Relaxed crystal structures

RhNbO4 (C2/m), no spin, relaxed in r2SCAN:
{"group": "C2/m", "cell": {"a": 8.928, "b": 6.656, "c": 7.371, "beta": 112.61}, "sites": [["Rh", "2a", 0, 0, 0], ["Rh", "4i", 0.3345, 0, 0.8286], ["Nb", "4i", 0.3339, 0, 0.3048], ["Nb", "2c", 0, 0, 0.5], ["O", "4i", 0.8927, 0, 0.6959], ["O", "4i", 0.2373, 0, 0.0292], ["O", "4i", 0.5647, 0, 0.3763], ["O", "4g", 0, 0.3081, 0], ["O", "8j", 0.341, 0.2989, 0.3422]]}

RhNbO4 (P-1), relaxed in r2SCAN:
{"group": "P-1", "cell": {"a": 5.501, "b": 5.619, "c": 7.375, "alpha": 71.23, "beta": 72.64, "gamma": 73.23}, "sites": [["Rh", "1a", 0, 0, 0], ["Rh", "2i", 0.3376, 0.3345, 0.1703], ["Nb", "1b", 0, 0, 0.5], ["Nb", "2i", 0.3338, 0.3327, 0.6949], ["O", "2i", 0.045, 0.6449, 0.6673], ["O", "2i", 0.0915, 0.121, 0.6959], ["O", "2i", 0.259, 0.2165, 0.9706], ["O", "2i", 0.2925, 0.6782, 0.9764], ["O", "2i", 0.3677, 0.9619, 0.3532], ["O", "2i", 0.4196, 0.4524, 0.3753]]}

RhNbO4 (C2/m), relaxed in r2SCAN:
{"group": "C2/m", "cell": {"a": 8.984, "b": 6.695, "c": 7.321, "beta": 113.51}, "sites": [["Rh", "2a", 0, 0, 0], ["Rh", "4i", 0.3308, 0, 0.8335], ["Nb", "2c", 0, 0, 0.5], ["Nb", "4i", 0.3259, 0, 0.3107], ["O", "4h", 0, 0.3083, 0.5], ["O", "4i", 0.0909, 0, 0.7909], ["O", "4i", 0.2274, 0, 0.5265], ["O", "4i", 0.437, 0, 0.1319], ["O", "8j", 0.1746, 0.2027, 0.1695]]}
